Relaxed structures: P63/mmc Mo2GaC(0001) on P42/nmc ZrO2(001)

5 cells of Mo2GaC(0001) on 3 of ZrO2(001), with [1-100] along [110]; the film is strained by +0.2% and −3.6% in the plane and +2.4% along its normal. The learned potential PET-MAD placed the film on the substrate, for up to three pairs of terminations. DFT then relaxed up to 6 Å on each side of the interface, with the rest of the substrate held and the rest of the film rigid, and the same atoms of each slab alone.

The strained slab of P63/mmc Mo2GaC(0001) alone (10 C, 10 Ga and 20 Mo atoms), relaxed in r2SCAN+rVV10:
40
Lattice="3.5958 3.5958 0 -7.1917 3.5958 0 0 0 25.6" pbc="T T F"
Mo -3.833 2.553 7.253
Mo -0.956 3.272 7.253
Mo 1.921 3.991 7.253
Mo -5.99 4.71 7.253
Mo -3.113 5.429 7.253
C -0.46 1.602 8.395
C -5.495 3.04 8.395
C -2.618 3.76 8.395
C 0.259 4.479 8.395
C -4.775 5.917 8.395
Mo -2.132 2.082 9.626
Mo 0.745 2.801 9.626
Mo -4.289 4.239 9.626
Mo -1.413 4.959 9.626
Mo -3.57 7.116 9.626
Ga -3.796 2.583 11.734
Ga -0.919 3.302 11.734
Ga 1.958 4.021 11.734
Ga -5.953 4.74 11.734
Ga -3.076 5.46 11.734
Mo -2.136 2.091 13.86
Mo 0.741 2.81 13.86
Mo -4.293 4.248 13.86
Mo -1.417 4.967 13.86
Mo -3.574 7.125 13.86
C -0.473 1.599 15.08
C -5.507 3.037 15.08
C -2.631 3.756 15.08
C 0.246 4.475 15.08
C -4.788 5.913 15.08
Mo -3.838 2.545 16.278
Mo -0.961 3.264 16.278
Mo 1.916 3.983 16.278
Mo -5.995 4.702 16.278
Mo -3.119 5.421 16.278
Ga -2.162 2.074 18.392
Ga 0.715 2.793 18.392
Ga -4.319 4.231 18.392
Ga -1.443 4.95 18.392
Ga -3.6 7.108 18.392

The interface (10 C, 10 Ga, 20 Mo, 42 O and 21 Zr atoms), relaxed in r2SCAN+rVV10:
103
Lattice="3.5958 3.5958 0 -7.1917 3.5958 0 0 0 44.8" pbc="T T F"
O -5.412 3.603 7.118
O -1.817 3.603 7.118
O 1.779 3.604 7.118
Zr -1.815 1.804 8.066
Zr 1.781 1.804 8.066
Zr -1.815 5.4 8.066
O -3.612 1.808 9.003
O -0.016 1.808 9.003
O -3.612 5.404 9.003
O -5.41 3.605 9.735
O -1.814 3.605 9.735
O 1.781 3.605 9.735
Zr -3.615 3.597 10.705
Zr -0.019 3.597 10.705
Zr 3.577 3.597 10.705
O -0.006 1.799 11.711
O -3.602 5.395 11.711
O -0.006 5.395 11.711
O -5.395 3.596 12.315
O -1.799 3.596 12.315
O 1.796 3.596 12.315
Zr -1.798 1.798 13.325
Zr 1.798 1.798 13.325
Zr -1.798 5.394 13.325
O -3.596 1.798 14.366
O 0 1.798 14.366
O -3.596 5.394 14.366
O -5.394 3.596 14.884
O -1.798 3.596 14.884
O 1.798 3.596 14.884
Zr 0 0 15.925
Zr -3.596 3.596 15.925
Zr 0 3.596 15.925
O -3.596 1.798 16.966
O 0 1.798 16.966
O -3.596 5.394 16.966
O -5.394 3.596 17.485
O -1.798 3.596 17.485
O 1.798 3.596 17.485
Zr -1.798 1.798 18.526
Zr 1.798 1.798 18.526
Zr -1.798 5.394 18.526
O -0.002 1.791 19.544
O -3.593 5.404 19.567
O -0.004 5.385 19.564
O -5.399 3.596 20.106
O -1.802 3.597 20.106
O 1.789 3.593 20.088
Zr -3.599 3.604 21.118
Zr 0.009 3.645 21.138
Zr -3.615 7.16 21.135
O -0.021 1.805 22.117
O -3.563 1.848 22.162
O -3.675 5.356 22.169
O -5.465 3.545 22.738
O 1.772 3.606 22.685
O -1.79 3.659 22.745
Zr 1.742 1.751 23.62
Zr -1.8 1.862 23.629
Zr -1.839 5.407 23.888
O -0.017 1.846 24.699
O 0.147 4.913 24.682
O -3.829 5.925 24.687
Ga -5.029 3.294 26.385
Ga -2.225 3.882 26.398
Ga -0.038 1.844 26.589
Ga 0.501 4.74 26.563
Ga -4.205 6.083 26.563
Mo 2.328 4.183 28.508
Mo -5.561 4.89 28.549
Mo -3.428 2.76 28.582
Mo -0.55 3.467 28.574
Mo -2.677 5.615 28.587
C 1.139 2.982 29.745
C -6.784 3.701 29.742
C -1.745 2.251 29.759
C -3.892 4.426 29.778
C -1.014 5.141 29.789
Mo -0.065 1.773 30.951
Mo -5.104 3.234 30.973
Mo -2.211 3.928 30.98
Mo 0.664 4.644 30.966
Mo -4.388 6.106 30.955
Ga -3.443 2.713 33.098
Ga -0.566 3.432 33.098
Ga 2.311 4.151 33.098
Ga -5.6 4.871 33.098
Ga -2.724 5.59 33.098
Mo -0.07 1.777 35.21
Mo -5.104 3.215 35.21
Mo -2.228 3.934 35.21
Mo 0.649 4.653 35.21
Mo -4.385 6.092 35.21
C -1.746 2.262 36.465
C 1.131 2.981 36.465
C -6.78 3.7 36.465
C -3.904 4.419 36.465
C -1.027 5.138 36.465
Mo -3.42 2.743 37.628
Mo -0.544 3.462 37.628
Mo 2.333 4.181 37.628
Mo -5.578 4.9 37.628
Mo -2.701 5.619 37.628

The strained slab of P63/mmc Mo2GaC(0001) alone (10 C, 10 Ga and 20 Mo atoms), relaxed in r2SCAN+rVV10:
40
Lattice="3.5958 3.5958 0 -7.1917 3.5958 0 0 0 25.6" pbc="T T F"
Ga -0.001 1.92 7.212
Ga -4.918 3.259 7.236
Ga -2.282 4.02 7.231
Ga 0.635 4.543 7.235
Ga -4.527 5.954 7.188
Mo -3.401 2.708 9.418
Mo -0.58 3.47 9.429
Mo 2.327 4.157 9.353
Mo -5.584 4.878 9.43
Mo -2.728 5.626 9.375
C -1.75 2.227 10.607
C 1.122 2.966 10.593
C -6.804 3.683 10.598
C -3.906 4.398 10.599
C -1.05 5.133 10.605
Mo -0.085 1.764 11.809
Mo -5.117 3.2 11.811
Mo -2.243 3.928 11.813
Mo 0.644 4.626 11.812
Mo -4.402 6.078 11.809
Ga -3.463 2.695 13.93
Ga -0.586 3.414 13.93
Ga 2.29 4.133 13.93
Ga -5.62 4.853 13.93
Ga -2.744 5.572 13.93
Mo -0.09 1.759 16.042
Mo -5.125 3.197 16.042
Mo -2.248 3.916 16.042
Mo 0.629 4.635 16.042
Mo -4.405 6.074 16.042
C -1.766 2.244 17.297
C 1.11 2.963 17.297
C -6.801 3.682 17.297
C -3.924 4.401 17.297
C -1.047 5.121 17.297
Mo -3.441 2.725 18.46
Mo -0.564 3.444 18.46
Mo 2.313 4.163 18.46
Mo -5.598 4.882 18.46
Mo -2.721 5.601 18.46
